Relaxed surfaces of Nb5Te2Tl2 (P4/nmm)

Miller indices refer to the conventional cell with roughly a = 3.4 Å, c = 34.0 Å. A slab's termination, or an adsorbate's site, needn't be the most stable one. Unless it was free, the lattice is the bulk crystal's, which may come from another functional.

A (001) slab (10 Nb, 4 Te and 4 Tl atoms), relaxed in PBEsol with the first 13 atoms held:
18
Lattice="3.4081 0 0 0 3.4081 0 0 0 46.333" pbc="T T F"
Nb 0.852 0.852 11.99
Nb 2.556 2.556 13.571
Te 0.852 0.852 15.07
Tl 2.556 2.556 17.787
Tl 0.852 0.852 20.205
Te 2.556 2.556 22.952
Nb 0.852 0.852 24.471
Nb 2.556 2.556 26.017
Nb 0.852 0.852 27.559
Nb 2.556 2.556 29.171
Nb 0.852 0.852 30.713
Nb 2.556 2.556 32.258
Te 0.852 0.852 33.778
Te 2.556 2.556 7.416
Nb 0.852 0.852 8.903
Nb 2.556 2.556 10.47
Tl 2.556 2.556 36.532
Tl 0.852 0.852 38.967

A (110) slab (50 Nb, 20 Te and 20 Tl atoms), relaxed in PBEsol:
90
Lattice="4.8197 0 0 0 34.2701 0 0 0 24.4195" pbc="T T F"
Te 0 4.884 6.712
Te 2.41 13.764 6.702
Te 0 20.506 6.702
Te 2.41 29.386 6.712
Tl 2.41 7.501 7.228
Tl 0 26.769 7.228
Tl 0 11.245 7.279
Tl 2.41 23.025 7.279
Nb 2.41 3.735 7.642
Nb 0 14.885 7.638
Nb 2.41 19.385 7.638
Nb 0 30.535 7.642
Nb 0 2.211 7.681
Nb 2.41 16.457 7.652
Nb 0 17.813 7.652
Nb 2.41 32.059 7.681
Nb 2.41 0.834 7.813
Nb 0 33.436 7.813
Tl 0 8.298 9.622
Tl 2.41 25.973 9.622
Nb 0 4.085 9.687
Te 2.41 5.589 9.734
Tl 2.41 10.482 9.719
Nb 2.41 14.691 9.666
Nb 0 19.579 9.666
Tl 0 23.788 9.719
Te 0 28.681 9.734
Nb 2.41 30.185 9.687
Te 0 13.149 9.798
Te 2.41 21.121 9.798
Nb 2.41 2.447 9.949
Nb 0 16.334 9.896
Nb 2.41 17.936 9.896
Nb 0 31.823 9.949
Nb 0 0.821 10.012
Nb 2.41 33.449 10.012
Nb 2.41 0.882 12.21
Nb 0 2.517 12.21
Nb 2.41 4.112 12.21
Te 0 5.544 12.21
Tl 2.41 8.215 12.21
Tl 0 10.466 12.21
Te 2.41 13.324 12.21
Nb 0 14.733 12.21
Nb 2.41 16.354 12.21
Nb 0 17.916 12.21
Nb 2.41 19.537 12.21
Te 0 20.946 12.21
Tl 2.41 23.804 12.21
Tl 0 26.055 12.21
Te 2.41 28.727 12.21
Nb 0 30.158 12.21
Nb 2.41 31.753 12.21
Nb 0 33.388 12.21
Nb 0 0.821 14.407
Nb 2.41 33.449 14.407
Nb 2.41 2.447 14.47
Nb 0 16.334 14.524
Nb 2.41 17.936 14.524
Nb 0 31.823 14.47
Te 0 13.149 14.622
Te 2.41 21.121 14.622
Nb 0 4.085 14.733
Te 2.41 5.589 14.685
Tl 2.41 10.482 14.7
Tl 0 23.788 14.7
Te 0 28.681 14.685
Nb 2.41 30.185 14.733
Tl 0 8.298 14.798
Nb 2.41 14.691 14.754
Nb 0 19.579 14.754
Tl 2.41 25.973 14.798
Nb 2.41 0.834 16.607
Nb 0 33.436 16.607
Nb 0 2.211 16.739
Nb 2.41 32.059 16.739
Nb 2.41 3.735 16.778
Nb 0 14.885 16.782
Nb 2.41 16.457 16.768
Nb 0 17.813 16.768
Nb 2.41 19.385 16.782
Nb 0 30.535 16.778
Tl 0 11.245 17.14
Tl 2.41 23.025 17.14
Tl 2.41 7.501 17.191
Tl 0 26.769 17.191
Te 0 4.884 17.708
Te 2.41 13.764 17.717
Te 0 20.506 17.717
Te 2.41 29.386 17.708

A (001) slab (10 Nb, 4 Te and 4 Tl atoms), relaxed in PBEsol with the first 13 atoms held:
18
Lattice="3.4081 0 0 0 3.4081 0 0 0 46.3036" pbc="T T F"
Nb 0.852 0.852 11.997
Nb 2.556 2.556 13.61
Nb 0.852 0.852 15.151
Nb 2.556 2.556 16.697
Te 0.852 0.852 18.216
Tl 2.556 2.556 20.963
Tl 0.852 0.852 23.381
Te 2.556 2.556 26.098
Nb 0.852 0.852 27.597
Nb 2.556 2.556 29.178
Nb 0.852 0.852 30.699
Nb 2.556 2.556 32.28
Te 0.852 0.852 33.778
Te 2.556 2.556 7.411
Nb 0.852 0.852 8.911
Nb 2.556 2.556 10.451
Tl 2.556 2.556 36.565
Tl 0.852 0.852 39.015

A (113) slab (50 Nb, 20 Te and 20 Tl atoms), relaxed in PBEsol with the first 34 atoms held:
90
Lattice="4.8197 0 0 2.4099 35.0243 0 0 0 27.3009" pbc="T T F"
Tl 2.41 24.304 11.539
Nb 4.82 12.734 11.561
Nb 4.82 1.571 11.669
Nb 2.41 14.281 11.887
Te 2.41 3.058 11.983
Te 4.82 26.992 12.106
Nb 4.82 15.769 12.201
Nb 2.41 28.479 12.42
Tl 4.82 5.745 12.55
Nb 2.41 17.316 12.528
Nb 4.82 29.991 12.739
Te 4.82 18.782 12.837
Tl 2.41 8.112 13.049
Nb 2.41 31.499 13.057
Tl 2.41 21.441 13.398
Nb 4.82 33.077 13.39
Te 4.82 10.77 13.61
Nb 2.41 34.586 13.708
Nb 2.41 12.236 13.919
Tl 4.82 23.807 13.897
Nb 2.41 1.074 14.027
Nb 4.82 13.784 14.245
Te 4.82 2.561 14.341
Te 2.41 26.494 14.464
Nb 2.41 15.271 14.559
Nb 4.82 27.981 14.778
Tl 2.41 5.248 14.908
Nb 4.82 16.819 14.886
Nb 2.41 29.493 15.097
Te 2.41 18.285 15.195
Tl 4.82 7.614 15.407
Nb 4.82 31.002 15.415
Nb 2.41 32.58 15.748
Tl 4.82 20.943 15.756
Te 4.82 28.539 6.852
Nb 2.41 29.521 7.919
Tl 4.82 6.27 8.312
Te 4.82 12.335 8.303
Nb 4.82 31 8.252
Tl 2.41 9.508 8.569
Nb 2.41 32.322 8.642
Te 4.82 3.107 8.97
Nb 4.82 33.947 8.99
Tl 2.41 22.087 9.096
Tl 4.82 25.094 9.129
Nb 4.82 0.272 9.187
Nb 2.41 13.262 9.369
Nb 2.41 1.743 9.508
Nb 4.82 14.792 9.719
Te 2.41 18.965 9.749
Te 2.41 27.371 9.673
Nb 4.82 28.837 9.886
Nb 2.41 16.133 9.985
Nb 4.82 17.66 10.308
Tl 2.41 6.177 10.386
Nb 2.41 30.38 10.458
Tl 4.82 8.594 10.789
Nb 4.82 31.912 10.835
Te 2.41 11.231 11.228
Nb 2.41 33.465 11.169
Tl 4.82 21.848 11.252
Nb 2.41 0 11.464
Te 2.41 10.132 15.934
Tl 2.41 23.44 16.036
Nb 4.82 34.136 16.019
Nb 4.82 11.59 16.389
Nb 4.82 0.667 16.548
Nb 2.41 13.237 16.511
Te 2.41 2.129 16.769
Nb 4.82 14.786 16.84
Nb 2.41 27.673 17
Tl 4.82 4.397 17.319
Nb 4.82 29.149 17.348
Nb 2.41 16.36 17.361
Te 4.82 26.322 17.54
Te 4.82 17.834 17.605
Nb 2.41 30.523 17.569
Nb 4.82 32.181 17.872
Tl 2.41 7.674 17.998
Tl 2.41 20.14 18.094
Tl 4.82 23.161 18.166
Nb 2.41 33.526 18.247
Nb 2.41 11.305 18.43
Nb 4.82 35.008 18.536
Nb 4.82 12.862 18.733
Nb 2.41 14.189 19
Te 4.82 10.024 19.073
Nb 4.82 15.705 19.365
Te 4.82 1.007 19.571
Te 2.41 16.665 20.41

A (112) slab (50 Nb, 20 Te and 20 Tl atoms), relaxed in PBEsol with the first 32 atoms held:
90
Lattice="4.8197 0 0 0 34.6073 0 0 0 26.8255" pbc="T T F"
Nb 2.41 1.486 11.353
Nb 2.41 18.783 11.352
Nb 0 3.016 11.569
Te 0 20.267 11.561
Te 2.41 4.521 11.78
Tl 2.41 22.958 11.94
Tl 0 7.241 12.163
Tl 0 25.353 12.276
Tl 2.41 9.636 12.5
Te 2.41 28.072 12.659
Te 0 12.327 12.878
Nb 0 29.577 12.871
Nb 2.41 13.81 13.087
Nb 2.41 31.107 13.086
Nb 0 15.376 13.307
Nb 0 32.634 13.3
Nb 2.41 16.882 13.519
Nb 2.41 34.231 13.525
Nb 0 1.151 13.74
Nb 0 18.448 13.739
Te 2.41 19.931 13.948
Nb 2.41 2.681 13.955
Te 0 4.186 14.167
Tl 0 22.622 14.326
Tl 2.41 6.905 14.549
Tl 2.41 25.017 14.663
Tl 0 9.3 14.886
Te 0 27.737 15.045
Te 2.41 11.991 15.264
Nb 2.41 29.242 15.257
Nb 0 13.475 15.473
Nb 0 30.772 15.472
Te 2.41 29.289 7.33
Te 0 13.481 7.485
Tl 2.41 10.789 7.813
Tl 0 7.551 7.854
Nb 0 30.347 8.317
Nb 2.41 14.478 8.531
Te 2.41 20.178 8.474
Nb 2.41 31.845 8.546
Te 0 4.42 8.712
Nb 0 16.033 8.772
Nb 0 33.195 8.832
Nb 2.41 0.24 9.01
Nb 2.41 17.371 8.986
Nb 0 1.612 9.129
Nb 0 18.925 9.149
Nb 2.41 3.128 9.335
Tl 0 22.616 9.417
Tl 2.41 26.007 9.869
Tl 2.41 7.532 9.961
Tl 0 9.959 10.196
Te 0 28.316 10.206
Nb 2.41 29.782 10.335
Te 2.41 12.518 10.475
Nb 0 14.033 10.545
Nb 0 31.369 10.788
Nb 2.41 15.62 10.988
Nb 2.41 32.93 11.042
Nb 0 17.189 11.209
Nb 0 34.501 11.248
Nb 2.41 15.069 15.617
Nb 2.41 32.364 15.577
Nb 0 16.638 15.837
Nb 0 33.936 15.784
Nb 2.41 0.889 16.037
Nb 2.41 18.225 16.28
Te 0 19.74 16.35
Nb 0 2.476 16.491
Te 2.41 3.942 16.619
Tl 2.41 22.299 16.629
Tl 0 24.726 16.864
Tl 0 6.251 16.956
Tl 2.41 9.642 17.408
Nb 0 29.13 17.49
Nb 2.41 13.333 17.677
Nb 2.41 30.646 17.697
Nb 0 14.887 17.84
Nb 0 32.018 17.815
Nb 2.41 33.671 17.994
Nb 2.41 16.225 18.053
Te 2.41 27.838 18.114
Nb 0 0.413 18.279
Nb 0 17.78 18.295
Te 0 12.08 18.351
Nb 2.41 1.911 18.508
Tl 0 21.469 19.013
Tl 2.41 24.707 18.972
Te 2.41 18.777 19.34
Te 0 2.969 19.496

A (112) slab (50 Nb, 20 Te and 20 Tl atoms), relaxed in PBEsol with the first 32 atoms held:
90
Lattice="4.8197 0 0 0 34.6073 0 0 0 26.5983" pbc="T T F"
Nb 2.41 0.815 11.24
Nb 2.41 18.112 11.239
Te 0 19.596 11.448
Nb 0 2.345 11.455
Te 2.41 3.85 11.667
Tl 2.41 22.286 11.826
Tl 0 6.57 12.049
Tl 0 24.681 12.163
Tl 2.41 8.965 12.386
Te 2.41 27.401 12.545
Te 0 11.655 12.764
Nb 0 28.906 12.757
Nb 2.41 13.139 12.973
Nb 2.41 30.436 12.972
Nb 0 14.705 13.193
Nb 0 31.963 13.187
Nb 2.41 16.211 13.405
Nb 2.41 33.56 13.411
Nb 0 0.479 13.626
Nb 0 17.777 13.625
Nb 2.41 2.01 13.841
Te 2.41 19.26 13.834
Te 0 3.515 14.053
Tl 0 21.951 14.212
Tl 2.41 6.234 14.436
Tl 2.41 24.346 14.549
Tl 0 8.629 14.772
Te 0 27.065 14.932
Nb 2.41 28.57 15.143
Te 2.41 11.32 15.151
Nb 0 12.803 15.359
Nb 0 30.101 15.359
Te 2.41 28.641 7.126
Te 0 12.825 7.335
Tl 0 26.134 7.404
Tl 2.41 10.27 7.687
Nb 0 29.642 8.215
Nb 2.41 13.787 8.421
Te 2.41 19.512 8.42
Nb 2.41 31.166 8.425
Te 0 3.745 8.63
Nb 0 15.352 8.656
Nb 0 32.509 8.716
Nb 2.41 16.692 8.878
Nb 2.41 34.162 8.886
Nb 0 0.934 9.02
Nb 0 18.245 9.048
Nb 2.41 2.459 9.22
Tl 0 22.24 9.427
Tl 2.41 6.584 9.672
Tl 2.41 24.936 9.776
Tl 0 9.157 9.979
Te 0 27.615 10.146
Nb 2.41 29.119 10.188
Te 2.41 11.827 10.384
Nb 0 13.353 10.414
Nb 0 30.691 10.672
Nb 2.41 14.939 10.873
Nb 2.41 32.25 10.92
Nb 0 16.509 11.098
Nb 0 33.826 11.139
Nb 2.41 14.406 15.5
Nb 2.41 31.697 15.46
Nb 0 15.977 15.726
Nb 0 33.273 15.678
Nb 2.41 0.224 15.926
Nb 2.41 17.563 16.184
Te 0 19.089 16.215
Nb 0 1.797 16.41
Te 2.41 3.301 16.452
Tl 2.41 21.758 16.619
Tl 0 5.98 16.822
Tl 0 24.332 16.926
Tl 2.41 8.675 17.171
Nb 0 28.457 17.378
Nb 2.41 12.67 17.55
Nb 2.41 29.981 17.579
Nb 0 14.224 17.72
Nb 0 31.361 17.712
Nb 2.41 15.563 17.943
Nb 2.41 33.014 17.883
Te 2.41 27.171 17.968
Te 0 11.403 18.178
Nb 0 17.129 18.178
Nb 0 34.357 18.173
Nb 2.41 1.274 18.383
Tl 0 20.645 18.912
Tl 2.41 4.782 19.194
Te 2.41 18.09 19.263
Te 0 2.275 19.472

A (111) slab (50 Nb, 20 Te and 20 Tl atoms), relaxed in PBEsol with the first 32 atoms held:
90
Lattice="4.8197 0 0 2.4099 34.3547 0 0 0 26.6091" pbc="T T F"
Nb 4.82 33.128 11.209
Nb 4.82 0.382 11.322
Nb 2.41 1.92 11.43
Nb 4.82 3.461 11.538
Te 2.41 4.977 11.645
Tl 4.82 7.717 11.838
Tl 2.41 10.129 12.007
Te 4.82 12.84 12.198
Nb 2.41 14.334 12.303
Nb 4.82 15.912 12.414
Nb 2.41 17.429 12.521
Nb 4.82 19.006 12.631
Te 2.41 20.501 12.737
Tl 4.82 23.211 12.927
Tl 2.41 25.623 13.097
Te 4.82 28.363 13.289
Nb 2.41 29.879 13.396
Nb 4.82 31.421 13.504
Nb 2.41 32.959 13.613
Nb 2.41 0.213 13.726
Nb 4.82 1.751 13.834
Nb 2.41 3.292 13.942
Te 4.82 4.808 14.049
Tl 2.41 7.548 14.242
Tl 4.82 9.96 14.411
Te 2.41 12.671 14.602
Nb 4.82 14.165 14.707
Nb 2.41 15.743 14.818
Nb 4.82 17.26 14.924
Nb 2.41 18.837 15.035
Te 4.82 20.332 15.141
Tl 2.41 23.042 15.331
Te 4.82 13.715 6.819
Te 2.41 20.465 7.196
Nb 2.41 14.816 7.715
Te 4.82 29.197 7.814
Nb 4.82 16.368 7.867
Nb 2.41 17.718 7.956
Nb 4.82 19.306 8.027
Tl 4.82 22.947 8.043
Tl 2.41 26.615 8.269
Te 4.82 4.707 8.537
Nb 2.41 30.311 8.789
Nb 4.82 31.835 8.862
Nb 2.41 33.216 9.039
Nb 2.41 0.544 9.123
Nb 4.82 1.944 9.156
Nb 2.41 3.462 9.284
Tl 2.41 7.174 9.353
Tl 4.82 10.667 9.568
Te 2.41 12.955 9.75
Nb 4.82 14.433 9.788
Nb 2.41 16.075 10.09
Nb 2.41 19.294 10.103
Nb 4.82 17.655 10.199
Te 4.82 20.792 10.354
Tl 2.41 23.487 10.502
Tl 4.82 25.681 10.602
Nb 4.82 29.953 10.827
Te 2.41 28.438 10.858
Nb 2.41 31.547 11.156
Tl 4.82 25.265 15.587
Te 2.41 28.069 15.699
Nb 2.41 31.203 15.799
Nb 4.82 29.564 15.935
Nb 4.82 32.791 15.869
Nb 4.82 0.046 15.974
Nb 2.41 1.622 16.133
Nb 4.82 3.228 16.49
Te 2.41 4.713 16.484
Tl 4.82 7.355 16.546
Tl 2.41 9.791 16.623
Nb 2.41 14.145 16.947
Nb 4.82 15.706 17.063
Nb 2.41 17.069 17.141
Nb 4.82 18.623 17.313
Te 4.82 12.92 17.658
Tl 4.82 22.207 17.674
Tl 2.41 25.914 18.003
Nb 2.41 29.672 17.984
Nb 4.82 31.204 18.083
Nb 2.41 32.587 18.071
Nb 4.82 34.257 18.176
Te 2.41 19.634 18.328
Nb 4.82 1.279 18.391
Nb 2.41 2.805 18.515
Tl 4.82 9.908 18.743
Te 4.82 28.46 18.823
Tl 2.41 6.688 18.951
Te 4.82 3.912 19.476

A (103) slab (40 Nb, 16 Te and 16 Tl atoms), relaxed in PBEsol with the first 26 atoms held:
72
Lattice="3.4081 0 0 0 35.7627 0 0 0 28.4366" pbc="T T F"
Te 0.852 25.46 11.854
Nb 0.852 15.497 12.438
Nb 2.556 33.385 12.44
Tl 0.852 3.678 12.469
Nb 2.556 10.522 12.732
Tl 2.556 22.341 12.702
Nb 0.852 28.397 12.731
Te 2.556 0.559 13.317
Nb 2.556 13.495 13.619
Tl 0.852 19.536 13.643
Nb 0.852 31.42 13.632
Te 0.852 8.599 13.937
Nb 2.556 26.429 13.922
Te 2.556 16.446 14.5
Nb 0.852 34.378 14.515
Tl 2.556 5.509 14.793
Nb 0.852 11.55 14.817
Nb 2.556 29.388 14.804
Te 0.852 24.486 15.12
Tl 0.852 2.704 15.735
Nb 0.852 14.523 15.704
Nb 2.556 32.41 15.706
Nb 2.556 9.548 15.998
Tl 2.556 21.367 15.968
Nb 0.852 27.423 15.996
Te 2.556 35.348 16.582
Te 0.852 10.839 7.137
Nb 2.556 29.012 7.632
Tl 2.556 8.13 8.082
Te 0.852 26.793 8.264
Nb 0.852 13.399 8.439
Nb 2.556 31.319 8.425
Nb 0.852 15.843 9.125
Tl 0.852 4.35 9.312
Nb 2.556 11.369 9.338
Nb 2.556 34.059 9.427
Te 2.556 1.141 9.455
Tl 2.556 23.718 9.504
Nb 0.852 29.401 9.646
Tl 0.852 20.617 10.44
Nb 2.556 14.284 10.479
Nb 0.852 32.305 10.525
Te 0.852 9.514 10.628
Nb 2.556 27.291 10.558
Te 2.556 17.261 10.913
Nb 0.852 35.448 11.143
Tl 2.556 6.419 11.515
Nb 0.852 12.406 11.576
Nb 2.556 30.341 11.654
Nb 0.852 30.466 16.782
Nb 2.556 12.639 16.861
Tl 0.852 18.626 16.922
Nb 2.556 25.359 17.294
Te 0.852 7.784 17.524
Te 2.556 15.531 17.809
Nb 2.556 28.503 17.911
Nb 0.852 33.517 17.878
Tl 2.556 4.428 17.996
Nb 0.852 10.761 17.957
Nb 2.556 31.407 18.791
Tl 0.852 1.327 18.933
Te 0.852 23.904 18.981
Nb 0.852 26.748 19.01
Nb 0.852 13.676 19.099
Tl 2.556 20.695 19.125
Nb 2.556 9.202 19.311
Nb 2.556 11.646 19.998
Nb 0.852 29.489 20.012
Te 2.556 34.015 20.173
Tl 0.852 16.915 20.355
Nb 0.852 31.796 20.805
Te 2.556 14.206 21.299

A (102) slab (40 Nb, 16 Te and 16 Tl atoms), relaxed in PBEsol with the first 26 atoms held:
72
Lattice="3.4081 0 0 0 34.9413 0 0 0 27.9981" pbc="T T F"
Nb 2.556 15.723 11.64
Nb 2.556 34.751 11.95
Te 0.852 26.807 12.107
Te 2.556 18.744 12.241
Te 0.852 10.879 12.414
Te 2.556 2.816 12.548
Nb 0.852 29.813 12.705
Nb 0.852 13.899 13.015
Tl 2.556 23.781 13.243
Nb 0.852 32.907 13.321
Tl 2.556 7.882 13.556
Nb 0.852 16.942 13.62
Nb 0.852 0.993 13.923
Nb 2.556 27.965 14.075
Nb 2.556 12.016 14.378
Tl 0.852 21.076 14.442
Nb 2.556 30.993 14.677
Tl 0.852 5.177 14.755
Nb 2.556 15.058 14.983
Nb 2.556 34.086 15.293
Te 0.852 26.142 15.45
Te 2.556 18.079 15.584
Te 0.852 10.214 15.757
Te 2.556 2.151 15.891
Nb 0.852 29.148 16.048
Nb 0.852 13.235 16.358
Nb 2.556 29.923 7.571
Nb 2.556 13.816 7.88
Nb 2.556 32.3 8.142
Tl 0.852 21.987 8.196
Te 2.556 19.128 8.396
Te 0.852 27.779 8.428
Tl 0.852 5.965 8.533
Nb 2.556 16.292 8.484
Te 2.556 2.988 8.621
Te 0.852 11.739 8.812
Nb 2.556 0.165 8.884
Nb 0.852 30.513 9.536
Nb 0.852 14.551 9.823
Tl 2.556 24.72 9.889
Tl 2.556 8.706 10.216
Nb 0.852 17.718 10.188
Nb 0.852 33.482 10.15
Nb 0.852 1.722 10.465
Nb 2.556 28.515 10.657
Nb 2.556 12.567 10.966
Tl 0.852 21.741 11.29
Nb 2.556 31.644 11.453
Tl 0.852 5.809 11.617
Tl 2.556 23.149 16.381
Nb 0.852 32.255 16.545
Tl 2.556 7.217 16.708
Nb 0.852 16.391 17.032
Nb 0.852 0.443 17.341
Nb 2.556 27.236 17.533
Nb 2.556 11.239 17.81
Tl 0.852 20.252 17.782
Nb 2.556 30.417 17.848
Tl 0.852 4.237 18.109
Nb 2.556 14.407 18.175
Nb 2.556 33.386 18.462
Nb 0.852 28.793 19.114
Te 2.556 17.219 19.186
Te 0.852 25.97 19.377
Nb 0.852 12.666 19.514
Tl 2.556 22.993 19.465
Te 2.556 1.179 19.57
Te 0.852 9.83 19.602
Tl 2.556 6.971 19.802
Nb 0.852 31.599 19.856
Nb 0.852 15.142 20.118
Nb 0.852 33.976 20.428

A (101) slab (40 Nb, 16 Te and 16 Tl atoms), relaxed in PBEsol with the first 26 atoms held:
72
Lattice="3.4081 0 0 0 34.4391 0 0 0 28.2647" pbc="T T F"
Nb 2.556 1.409 11.821
Nb 0.852 18.622 11.821
Te 2.556 4.459 12.125
Tl 0.852 22.817 12.238
Tl 2.556 9.599 12.636
Te 0.852 27.956 12.749
Nb 2.556 13.793 13.053
Nb 0.852 31.006 13.052
Nb 2.556 16.88 13.36
Nb 0.852 34.145 13.364
Nb 0.852 2.778 13.67
Te 2.556 19.944 13.664
Tl 0.852 7.024 14.092
Tl 2.556 25.055 14.173
Te 0.852 12.134 14.6
Nb 2.556 29.3 14.595
Nb 0.852 15.198 14.905
Nb 2.556 32.372 14.9
Nb 2.556 1.072 15.213
Nb 0.852 18.285 15.212
Te 2.556 4.122 15.516
Tl 0.852 22.48 15.629
Tl 2.556 9.261 16.027
Te 0.852 27.619 16.14
Nb 2.556 13.456 16.444
Nb 0.852 30.669 16.443
Te 0.852 13.026 7.506
Tl 2.556 25.728 7.701
Nb 2.556 30.643 7.933
Te 2.556 4.311 8.279
Nb 0.852 15.786 8.274
Nb 2.556 33.054 8.262
Nb 0.852 18.3 8.495
Nb 2.556 1.507 8.74
Tl 2.556 10.526 8.951
Te 0.852 28.587 8.973
Tl 0.852 23.128 9.059
Nb 2.556 13.971 9.561
Nb 0.852 31.413 9.839
Te 2.556 20.036 9.977
Nb 2.556 17.042 10.129
Nb 0.852 34.426 10.136
Nb 0.852 3.181 10.181
Tl 0.852 7.211 10.565
Tl 2.556 25.487 10.927
Nb 2.556 29.525 11.139
Te 0.852 12.397 11.18
Nb 0.852 15.415 11.562
Nb 2.556 32.72 11.625
Nb 0.852 33.797 16.64
Nb 2.556 16.663 16.703
Nb 0.852 2.553 17.125
Te 2.556 19.682 17.085
Tl 0.852 6.591 17.338
Tl 2.556 24.867 17.699
Nb 0.852 15.036 18.136
Nb 2.556 28.897 18.084
Nb 2.556 32.092 18.129
Te 0.852 12.043 18.288
Nb 2.556 0.666 18.426
Nb 0.852 18.107 18.704
Tl 2.556 8.95 19.205
Te 2.556 3.492 19.292
Tl 0.852 21.552 19.313
Nb 0.852 30.572 19.525
Nb 2.556 13.778 19.77
Nb 2.556 16.292 19.99
Te 0.852 27.767 19.985
Nb 0.852 33.463 20.003
Nb 0.852 1.435 20.332
Tl 0.852 6.351 20.563
Te 2.556 19.052 20.759
